Relaxed surfaces of Ga5AsAlSb5 (P3m1)

Miller indices refer to the conventional cell with roughly a = 4.3 Å, c = 21.0 Å. A slab's termination, or an adsorbate's site, needn't be the most stable one. Unless it was free, the lattice is the bulk crystal's, which may come from another functional.

A (10-10) slab (3 Al, 3 As, 15 Ga and 15 Sb atoms), relaxed in r2SCAN+rVV10 with the first 12 atoms held:
36
Lattice="4.2509 0 0 0 21.047 0 0 0 22.87" pbc="T T F"
As 0 2.459 10.821
Ga 0 6.772 10.821
Sb 0 9.418 10.821
Ga 0 13.895 10.821
Sb 0 16.543 10.821
Ga 0 21.033 10.821
Al 2.125 3.17 12.049
Sb 2.125 5.847 12.049
Ga 2.125 10.332 12.049
Sb 2.125 12.98 12.049
Ga 2.125 17.458 12.049
Sb 2.125 20.104 12.049
Sb 2.125 9.625 6.811
Sb 2.125 16.703 6.81
As 2.125 2.614 7.225
Ga 2.125 7.209 7.647
Ga 2.125 14.283 7.645
Ga 2.125 0.335 7.74
Sb 0 5.857 8.311
Ga 0 10.212 8.283
Sb 0 12.929 8.321
Ga 0 17.3 8.275
Sb 0 20.01 8.335
Al 0 3.139 8.431
As 2.125 2.409 14.41
Ga 2.125 6.625 14.589
Sb 2.125 9.351 14.554
Ga 2.125 13.77 14.588
Sb 2.125 16.504 14.56
Ga 2.125 20.919 14.566
Al 0 3.585 14.995
Ga 0 10.719 15.212
Ga 0 17.881 15.208
Sb 0 5.95 16.032
Sb 0 13.147 16.043
Sb 0 20.312 16.03

A (11-20) slab (5 Al, 5 As, 25 Ga and 25 Sb atoms), relaxed in r2SCAN+rVV10:
60
Lattice="7.3628 0 0 0 21.047 0 0 0 22.7819" pbc="T T F"
Sb 2.304 9.385 6.842
Sb 5.044 12.984 6.831
Sb 2.299 16.567 6.841
Sb 5.089 5.829 6.865
Sb 5.056 20.138 6.853
As 2.429 2.475 7.268
Ga 2.858 6.945 7.598
Ga 4.511 10.541 7.573
Ga 2.83 14.121 7.574
Ga 4.524 17.688 7.582
Ga 2.853 0.167 7.685
Al 4.554 3.46 7.866
Ga 6.065 6.71 9.175
Sb 6.161 9.367 9.23
Ga 1.304 10.246 9.151
Sb 1.186 12.912 9.217
Ga 6.044 13.802 9.154
Sb 6.156 16.465 9.226
Ga 1.292 17.353 9.172
Ga 6.039 20.946 9.189
Al 1.265 3.113 9.332
Sb 1.188 5.801 9.259
Sb 1.162 20.008 9.252
As 6.184 2.379 9.363
As 2.466 2.38 11.391
Al 4.909 3.102 11.391
Sb 4.91 5.807 11.391
Ga 2.438 6.74 11.391
Sb 2.442 9.392 11.391
Ga 4.927 10.272 11.391
Sb 4.912 12.929 11.391
Ga 2.42 13.798 11.391
Sb 2.431 16.46 11.391
Ga 4.912 17.355 11.391
Sb 4.891 20.016 11.391
Ga 2.416 20.944 11.391
As 6.184 2.379 13.419
Al 1.265 3.113 13.45
Sb 1.188 5.801 13.523
Sb 1.162 20.008 13.529
Ga 6.065 6.71 13.607
Sb 6.161 9.367 13.551
Ga 1.304 10.246 13.631
Sb 1.186 12.912 13.565
Ga 6.044 13.802 13.628
Sb 6.156 16.465 13.556
Ga 1.292 17.353 13.61
Ga 6.039 20.946 13.593
Al 4.554 3.46 14.916
Ga 2.853 0.167 15.097
Ga 2.858 6.945 15.184
Ga 4.511 10.541 15.209
Ga 2.83 14.121 15.208
Ga 4.524 17.688 15.2
As 2.429 2.475 15.514
Sb 5.089 5.829 15.917
Sb 2.304 9.385 15.94
Sb 2.299 16.567 15.941
Sb 5.056 20.138 15.929
Sb 5.044 12.984 15.951

A (11-21) slab (10 Al, 10 As, 50 Ga and 50 Sb atoms), relaxed in r2SCAN+rVV10 with the first 44 atoms held:
120
Lattice="14.7257 0 0 3.6814 21.154 0 0 0 24.8536" pbc="T T F"
Sb 8.59 19.789 10.594
Sb 15.953 19.789 10.594
Ga 6.136 20.713 10.688
Ga 13.499 20.713 10.688
As 2.454 2.02 10.936
As 9.817 2.02 10.936
Al 4.909 2.727 11.008
Al 12.271 2.727 11.008
Sb 4.909 5.39 11.276
Sb 12.271 5.39 11.276
Ga 2.454 6.311 11.369
Ga 9.817 6.311 11.369
Sb 2.454 8.943 11.635
Sb 9.817 8.943 11.635
Ga 4.909 9.853 11.727
Ga 12.271 9.853 11.727
Sb 4.909 12.487 11.993
Sb 12.271 12.487 11.993
Ga 2.454 13.398 12.085
Ga 9.817 13.398 12.085
Sb 9.817 16.032 12.351
Sb 17.18 16.032 12.351
Ga 4.909 16.943 12.443
Ga 12.271 16.943 12.443
Sb 4.909 19.575 12.709
Sb 12.271 19.575 12.709
Ga 9.817 20.5 12.802
Ga 17.18 20.5 12.802
As 6.136 1.806 13.051
As 13.499 1.806 13.051
Al 1.227 2.514 13.122
Al 8.59 2.514 13.122
Sb 1.227 5.177 13.391
Sb 8.59 5.177 13.391
Ga 6.136 6.097 13.484
Ga 13.499 6.097 13.484
Sb 6.136 8.729 13.75
Sb 13.499 8.729 13.75
Ga 8.59 9.64 13.842
Ga 15.953 9.64 13.842
Sb 8.59 12.273 14.108
Sb 15.953 12.273 14.108
Ga 6.136 13.184 14.2
Ga 13.499 13.184 14.2
Sb 9.681 9.073 7.206
Sb 2.544 9.211 7.208
Sb 12.413 12.989 7.477
Sb 5.111 13.092 7.451
Sb 9.682 16.597 7.848
Sb 17.042 16.609 7.843
Ga 11.645 10.512 7.867
Ga 4.589 10.599 7.977
Ga 3.844 7.057 8.125
Ga 2.875 14.102 8.315
Ga 10.211 14.085 8.329
Sb 5.134 20.131 8.275
Sb 12.492 20.122 8.281
Ga 4.547 17.624 8.708
Ga 11.913 17.616 8.713
As 6.059 2.292 8.885
As 13.43 2.304 8.88
Sb 1.433 5.659 8.924
Sb 8.671 5.761 8.952
Ga 10.263 21.138 9.115
Ga 17.629 21.13 9.119
Ga 6.128 6.57 9.239
Sb 13.535 9.296 9.42
Ga 8.777 10.043 9.445
Sb 6.232 9.243 9.533
Ga 16.108 10.033 9.482
Al 0.827 3.182 9.576
Al 8.149 3.279 9.607
Ga 13.855 6.718 9.641
Sb 8.589 12.696 9.844
Sb 15.977 12.695 9.816
Ga 13.442 13.549 9.861
Ga 6.08 13.584 9.875
Sb 6.173 16.237 10.221
Sb 13.539 16.214 10.216
Ga 8.664 17.144 10.24
Ga 16.026 17.142 10.238
Sb 6.183 15.833 14.487
Sb 13.519 15.833 14.503
Ga 16.031 16.647 14.643
Ga 8.683 16.719 14.654
Sb 15.92 19.284 14.799
Sb 8.53 19.389 14.844
As 9.943 1.534 14.959
Ga 6.008 20.248 15.021
Ga 13.445 20.21 14.979
As 2.426 1.582 15.108
Al 4.838 2.382 15.081
Al 12.333 2.324 15.18
Sb 4.59 5.035 15.448
Ga 11.81 9.75 15.495
Ga 4.462 9.759 15.484
Sb 12.467 4.981 15.632
Ga 9.854 6.051 15.659
Ga 2.056 6.173 15.694
Ga 2.885 13.276 15.885
Ga 10.247 13.3 15.872
Sb 9.562 8.65 16.158
Sb 2.177 8.766 16.183
Ga 4.537 16.815 16.268
Ga 11.882 16.872 16.28
Sb 5.127 12.1 16.433
Sb 12.475 12.099 16.428
Al 0.626 2.555 16.525
Ga 17.568 20.286 16.526
Ga 10.217 20.428 16.547
Al 8.432 2.447 16.599
Sb 17.034 15.622 16.875
Sb 9.669 15.651 16.877
As 6.163 1.653 17.062
As 13.382 1.351 17.181
Ga 6.449 4.489 17.179
Sb 12.434 19.263 17.245
Sb 14.933 5.048 17.314
Sb 5.061 19.175 17.26
Sb 8.929 4.689 17.854

A (01-11) slab (6 Al, 6 As, 30 Ga and 30 Sb atoms), relaxed in r2SCAN+rVV10 with the first 28 atoms held:
72
Lattice="8.5019 0 0 -2.1255 21.3665 0 0 0 24.9825" pbc="T T F"
Ga 2.125 18.255 10.59
Ga 6.376 18.255 10.59
Sb 0 10.123 10.766
Sb 4.251 10.123 10.766
Ga 0 7.517 11.222
Ga 4.251 7.517 11.222
Sb 2.125 13.843 11.361
Sb 6.376 13.843 11.361
Ga 2.125 11.235 11.818
Ga 6.376 11.235 11.818
As 0 3.268 11.965
As 4.251 3.268 11.965
Ga 0 0.832 12.391
Ga 4.251 0.832 12.391
Sb 2.125 6.817 12.59
Sb 6.376 6.817 12.59
Al 2.125 4.18 13.052
Al 6.376 4.18 13.052
Sb 2.125 17.775 13.165
Sb 6.376 17.775 13.165
Ga 2.125 15.168 13.621
Ga 6.376 15.168 13.621
Sb 2.125 0.128 13.76
Sb 6.376 0.128 13.76
Ga 0 18.889 14.216
Ga 4.251 18.889 14.216
Sb 2.125 10.757 14.393
Sb 6.376 10.757 14.393
Sb 2.129 9.501 6.712
Sb 6.379 9.805 6.85
Ga 2.128 7.347 8.033
Ga 6.379 7.528 8.027
Sb 0.76 13.133 7.987
Sb 3.503 13.135 7.995
Ga 0.114 10.531 8.098
Ga 4.143 10.531 8.099
As 2.127 2.89 8.378
As 6.377 2.854 8.361
Sb -0.036 6.212 8.905
Sb 4.293 6.213 8.906
Ga 2.127 0.733 9.261
Ga 6.38 0.709 9.263
Sb -0.003 17.32 9.256
Sb 4.254 17.325 9.256
Al -0.013 3.568 9.495
Al 4.266 3.569 9.494
Ga 0.024 14.802 10.026
Ga 4.229 14.81 10.034
Sb 2.123 20.852 10.094
Sb 6.384 20.852 10.094
Ga 2.129 8.062 14.937
Ga 6.383 8.053 14.94
Ga 0.014 12.137 14.917
Ga 4.245 12.168 14.922
Sb -0.025 14.684 15.196
Sb 4.254 14.727 15.195
As 2.125 3.881 15.508
As 6.39 3.884 15.508
Al 4.256 5.139 15.866
Al 0.007 5.154 15.858
Ga 2.143 1.403 16.086
Ga 6.389 1.408 16.084
Sb 0.007 7.667 16.486
Sb 4.254 7.657 16.48
Sb 4.193 18.408 16.867
Sb 0.044 18.462 16.892
Ga 1.548 16.121 16.961
Ga 6.328 19.868 17.231
Ga 2.131 19.997 17.24
Sb 0.015 1.041 17.632
Sb 4.269 1.156 17.648
Ga 4.001 15.702 17.923

A (01-11) slab (6 Al, 6 As, 30 Ga and 30 Sb atoms), relaxed in r2SCAN+rVV10 with the first 28 atoms held:
72
Lattice="8.5019 0 0 -2.1255 21.3665 0 0 0 24.9825" pbc="T T F"
Ga 2.125 18.255 10.59
Ga 6.376 18.255 10.59
Sb 0 10.123 10.766
Sb 4.251 10.123 10.766
Ga 0 7.517 11.222
Ga 4.251 7.517 11.222
Sb 2.125 13.843 11.361
Sb 6.376 13.843 11.361
Ga 2.125 11.235 11.818
Ga 6.376 11.235 11.818
As 0 3.268 11.965
As 4.251 3.268 11.965
Ga 0 0.832 12.391
Ga 4.251 0.832 12.391
Sb 2.125 6.817 12.59
Sb 6.376 6.817 12.59
Al 2.125 4.18 13.052
Al 6.376 4.18 13.052
Sb 2.125 17.775 13.165
Sb 6.376 17.775 13.165
Ga 2.125 15.168 13.621
Ga 6.376 15.168 13.621
Sb 2.125 0.128 13.76
Sb 6.376 0.128 13.76
Ga 0 18.889 14.216
Ga 4.251 18.889 14.216
Sb 2.125 10.757 14.393
Sb 6.376 10.757 14.393
Sb 2.196 9.562 6.739
Sb 6.4 9.883 6.883
Sb 3.656 13.279 7.755
Ga 2.156 7.396 8.048
Ga 6.4 7.589 8.046
Ga 0.163 10.548 8.116
Ga 4.175 10.666 8.143
Sb 0.94 13.109 8.323
As 2.135 2.907 8.381
As 6.386 2.866 8.363
Sb -0.017 6.24 8.888
Sb 4.318 6.234 8.894
Ga 6.386 0.72 9.269
Ga 2.134 0.752 9.273
Sb 4.254 17.328 9.274
Sb 0.001 17.375 9.258
Al -0.005 3.587 9.493
Al 4.277 3.584 9.493
Ga 4.225 14.764 9.966
Ga -0.027 14.91 10.108
Sb 2.129 20.859 10.091
Sb 6.391 20.859 10.092
Ga 2.134 8.059 14.938
Ga 6.386 8.052 14.94
Ga 0.015 12.138 14.926
Ga 4.244 12.149 14.919
Sb -0.034 14.686 15.202
Sb 4.254 14.707 15.169
As 2.127 3.88 15.508
As 6.393 3.884 15.509
Al 4.259 5.138 15.869
Al 0.01 5.154 15.86
Ga 2.145 1.402 16.088
Ga 6.39 1.408 16.084
Sb 0.01 7.668 16.488
Sb 4.258 7.656 16.484
Ga 1.546 16.152 16.918
Sb 4.191 18.412 16.866
Sb 0.044 18.474 16.901
Ga 6.324 19.873 17.236
Ga 2.132 20.005 17.247
Sb 0.017 1.045 17.636
Sb 4.272 1.163 17.653
Ga 3.97 15.705 17.866
